Relaxed structures: Cmcm TiSi2(010) on P4/mmm FePt(100)

3 cells of TiSi2(010) on 4 of FePt(100), with [001] along [001]; the film is strained by +4.1% and +3.2% in the plane and −1.7% along its normal. The learned potential PET-MAD placed the film on the substrate, for up to three pairs of terminations. DFT then relaxed up to 6 Å on each side of the interface, with the rest of the substrate held and the rest of the film rigid, and the same atoms of each slab alone.

The interface (20 Fe, 20 Pt, 24 Si and 12 Ti atoms), relaxed in r2SCAN+rVV10:
76
Lattice="0 3.7091 0 -10.9088 0 0 0 0 38.4" pbc="T T F"
Pt -9.545 1.855 6.657
Pt -6.818 1.855 6.657
Pt -4.091 1.855 6.657
Pt -1.364 1.855 6.657
Fe -8.182 0 8.02
Fe -5.454 0 8.02
Fe -2.727 0 8.02
Fe 0 0 8.02
Pt -9.545 1.855 9.384
Pt -6.818 1.855 9.384
Pt -4.091 1.855 9.384
Pt -1.364 1.855 9.384
Fe -8.182 0 10.748
Fe -5.454 0 10.748
Fe -2.727 0 10.748
Fe 0 0 10.748
Pt -9.545 1.855 12.111
Pt -6.818 1.855 12.111
Pt -4.091 1.855 12.111
Pt -1.364 1.855 12.111
Fe -8.182 0 13.475
Fe -5.454 0 13.475
Fe -2.727 0 13.475
Fe 0 0 13.475
Pt -9.531 1.855 14.822
Pt -4.104 1.855 14.822
Pt -1.363 1.855 14.781
Pt -6.818 1.855 14.855
Fe -10.895 0 16.09
Fe -2.74 0 16.09
Fe -8.172 0 16.191
Fe -5.463 0 16.191
Pt -1.363 1.854 17.462
Pt -9.559 1.855 17.588
Pt -4.075 1.855 17.589
Pt -6.817 1.855 17.677
Fe -2.625 0 18.738
Fe -0.1 0 18.738
Fe -8.268 0 18.848
Fe -5.366 0 18.848
Ti -10.245 1.854 20.398
Ti -3.385 1.854 20.398
Ti -6.815 1.854 20.502
Si -1.361 0 20.768
Si -8.561 0 21.156
Si -5.069 0 21.155
Si -1.361 1.854 22.328
Si -8.607 1.854 22.643
Si -5.022 1.854 22.643
Ti -10.453 0 23.129
Ti -3.176 0 23.128
Ti -6.815 0 23.21
Si -10.456 1.854 25.092
Si -6.815 1.854 25.143
Si -3.174 1.854 25.092
Si -8.642 3.709 25.145
Si -4.987 3.709 25.145
Si -1.36 3.709 25.099
Ti -8.633 1.854 27.07
Ti -4.997 1.854 27.07
Ti -1.36 1.854 27.07
Si -10.451 0 27.653
Si -6.815 0 27.653
Si -3.179 0 27.653
Si -10.453 1.856 29.247
Si -6.817 1.856 29.247
Si -3.18 1.856 29.247
Ti -8.635 0 29.705
Ti -4.999 0 29.705
Ti -1.363 0 29.705
Si -8.635 1.862 31.685
Si -4.999 1.862 31.685
Si -1.362 1.862 31.685
Si -10.457 3.706 31.707
Si -6.821 3.706 31.707
Si -3.185 3.706 31.707

The strained slab of Cmcm TiSi2(010) alone (24 Si and 12 Ti atoms), relaxed in r2SCAN+rVV10:
36
Lattice="0 3.7091 0 -10.9088 0 0 0 0 24" pbc="T T F"
Ti -10.451 1.856 6.486
Ti -6.814 1.856 6.486
Ti -3.178 1.856 6.486
Si -8.632 0.001 6.626
Si -4.996 0.001 6.626
Si -1.36 0.001 6.626
Si -8.632 1.855 8.343
Si -4.996 1.855 8.343
Si -1.36 1.855 8.343
Ti -10.451 3.708 8.93
Ti -6.814 3.708 8.93
Ti -3.178 3.708 8.93
Si -8.632 0.001 10.928
Si -4.996 0.001 10.928
Si -1.36 0.001 10.928
Si -10.45 1.855 10.888
Si -6.814 1.855 10.888
Si -3.178 1.855 10.888
Ti -8.632 1.855 12.854
Ti -4.996 1.855 12.854
Ti -1.36 1.855 12.854
Si -10.45 0.001 13.437
Si -6.814 0.001 13.437
Si -3.178 0.001 13.437
Si -10.452 1.857 15.031
Si -6.816 1.857 15.031
Si -3.18 1.857 15.031
Ti -8.634 0.001 15.489
Ti -4.998 0.001 15.489
Ti -1.362 0.001 15.489
Si -8.634 1.863 17.469
Si -4.998 1.863 17.469
Si -1.362 1.863 17.469
Si -10.456 3.707 17.491
Si -6.82 3.707 17.491
Si -3.184 3.707 17.491

The interface (20 Fe, 20 Pt, 24 Si and 12 Ti atoms), relaxed in r2SCAN+rVV10:
76
Lattice="0 3.7091 0 -10.9088 0 0 0 0 38.4" pbc="T T F"
Fe -8.182 0 6.648
Fe -5.454 0 6.648
Fe -2.727 0 6.648
Fe 0 0 6.648
Pt -9.545 1.855 8.011
Pt -6.818 1.855 8.011
Pt -4.091 1.855 8.011
Pt -1.364 1.855 8.011
Fe -8.182 0 9.375
Fe -5.454 0 9.375
Fe -2.727 0 9.375
Fe 0 0 9.375
Pt -9.545 1.855 10.739
Pt -6.818 1.855 10.739
Pt -4.091 1.855 10.739
Pt -1.364 1.855 10.739
Fe -8.182 0 12.102
Fe -5.454 0 12.102
Fe -2.727 0 12.102
Fe 0 0 12.102
Pt -9.545 1.855 13.466
Pt -6.818 1.855 13.466
Pt -4.091 1.855 13.466
Pt -1.364 1.855 13.466
Fe -8.148 0 14.835
Fe -2.758 0 14.834
Fe -0.001 0 14.806
Fe -5.456 0 14.86
Pt -9.539 1.854 16.145
Pt -1.369 1.854 16.144
Pt -6.813 1.854 16.22
Pt -4.096 1.854 16.221
Fe -0.003 3.709 17.404
Fe -8.181 3.709 17.506
Fe -2.718 3.709 17.505
Fe -5.458 3.709 17.589
Pt -9.571 1.854 18.823
Pt -1.335 1.854 18.823
Pt -6.841 1.854 18.986
Pt -4.066 1.854 18.985
Ti -8.864 3.708 20.542
Ti -2.04 3.708 20.543
Ti -5.453 3.708 20.598
Si -10.907 1.854 20.836
Si -7.191 1.854 21.298
Si -3.714 1.854 21.297
Si -10.906 3.708 22.379
Si -7.239 3.708 22.744
Si -3.666 3.708 22.744
Ti -9.084 1.854 23.202
Ti -1.82 1.853 23.202
Ti -5.452 1.854 23.288
Si -10.906 1.853 25.18
Si -7.284 1.853 25.234
Si -3.619 1.853 25.234
Si -9.094 3.708 25.168
Si -5.452 3.708 25.225
Si -1.809 3.708 25.168
Ti -10.906 3.708 27.15
Ti -7.27 3.708 27.15
Ti -3.633 3.708 27.15
Si -9.088 1.854 27.733
Si -5.452 1.854 27.733
Si -1.815 1.854 27.733
Si -9.09 0 29.327
Si -5.453 0 29.327
Si -1.817 0 29.327
Ti -7.272 1.854 29.784
Ti -3.636 1.854 29.784
Ti 0 1.854 29.784
Si -7.272 0.007 31.765
Si -3.635 0.007 31.765
Si 0.001 0.007 31.765
Si -9.094 1.851 31.787
Si -5.458 1.851 31.787
Si -1.821 1.851 31.787

The interface (20 Fe, 20 Pt, 24 Si and 12 Ti atoms), relaxed in r2SCAN+rVV10:
76
Lattice="0 3.7091 0 -10.9088 0 0 0 0 40.32" pbc="T T F"
Pt -9.545 1.855 7.382
Pt -6.818 1.855 7.382
Pt -4.091 1.855 7.382
Pt -1.364 1.855 7.382
Fe -8.182 0 8.746
Fe -5.454 0 8.746
Fe -2.727 0 8.746
Fe 0 0 8.746
Pt -9.545 1.855 10.109
Pt -6.818 1.855 10.109
Pt -4.091 1.855 10.109
Pt -1.364 1.855 10.109
Fe -8.182 0 11.473
Fe -5.454 0 11.473
Fe -2.727 0 11.473
Fe 0 0 11.473
Pt -9.545 1.855 12.836
Pt -6.818 1.855 12.836
Pt -4.091 1.855 12.836
Pt -1.364 1.855 12.836
Fe -8.182 0 14.2
Fe -5.454 0 14.2
Fe -2.727 0 14.2
Fe 0 0 14.2
Pt -9.544 1.854 15.55
Pt -6.818 1.854 15.549
Pt -4.092 1.854 15.548
Pt -1.364 1.854 15.548
Fe -8.172 3.709 16.896
Fe -5.464 3.709 16.896
Fe -2.726 3.709 16.877
Fe -0.001 3.709 16.877
Pt -9.529 1.854 18.28
Pt -6.818 1.854 18.291
Pt -4.107 1.854 18.277
Pt -1.364 1.854 18.277
Fe -10.899 3.708 19.511
Fe -2.736 3.708 19.513
Fe -8.098 3.707 19.614
Fe -5.542 3.707 19.616
Si -9.104 1.85 20.765
Si -4.524 1.85 20.756
Si -1.368 1.85 20.8
Ti -6.828 3.696 21.876
Ti -10.502 3.701 22.006
Ti -3.147 3.701 22.008
Si -6.825 1.843 23.815
Si -10.467 1.845 23.913
Si -3.182 1.845 23.913
Si -8.636 3.699 23.873
Si -5.015 3.699 23.873
Si -1.37 3.7 23.939
Ti -8.631 1.844 25.867
Ti -5.019 1.844 25.867
Ti -1.37 1.844 25.914
Si -10.461 3.699 26.441
Si -6.825 3.699 26.441
Si -3.188 3.699 26.441
Si -10.461 1.844 27.979
Si -6.825 1.844 27.979
Si -3.188 1.844 27.979
Ti -8.643 3.699 28.531
Ti -5.007 3.699 28.531
Ti -1.371 3.699 28.531
Si -8.642 1.848 30.509
Si -5.005 1.848 30.509
Si -1.369 1.848 30.509
Si -10.458 3.702 30.543
Si -6.821 3.702 30.543
Si -3.185 3.702 30.543
Ti -10.461 1.842 32.476
Ti -6.824 1.842 32.476
Ti -3.188 1.842 32.476
Si -8.641 3.694 32.972
Si -5.005 3.694 32.972
Si -1.369 3.694 32.972

The strained slab of Cmcm TiSi2(010) alone (24 Si and 12 Ti atoms), relaxed in r2SCAN+rVV10:
36
Lattice="0 3.7091 0 -10.9088 0 0 0 0 25.6" pbc="T T F"
Si -8.643 1.837 7.112
Si -5.006 1.838 7.112
Si -1.37 1.838 7.112
Ti -10.461 3.692 7.504
Ti -6.824 3.692 7.504
Ti -3.188 3.692 7.504
Si -10.461 1.838 9.467
Si -6.824 1.838 9.467
Si -3.188 1.838 9.467
Si -8.643 3.692 9.464
Si -5.006 3.692 9.464
Si -1.37 3.692 9.465
Ti -8.643 1.838 11.443
Ti -5.006 1.838 11.443
Ti -1.37 1.838 11.443
Si -10.461 3.692 12.035
Si -6.825 3.692 12.035
Si -3.188 3.692 12.035
Si -10.461 1.837 13.573
Si -6.825 1.837 13.573
Si -3.188 1.837 13.573
Ti -8.643 3.692 14.125
Ti -5.007 3.692 14.125
Ti -1.371 3.692 14.125
Si -8.642 1.841 16.103
Si -5.005 1.841 16.103
Si -1.369 1.841 16.103
Si -10.458 3.696 16.137
Si -6.821 3.696 16.137
Si -3.185 3.696 16.137
Ti -10.461 1.835 18.069
Ti -6.824 1.835 18.069
Ti -3.188 1.835 18.069
Si -8.641 3.688 18.566
Si -5.005 3.688 18.566
Si -1.369 3.688 18.566
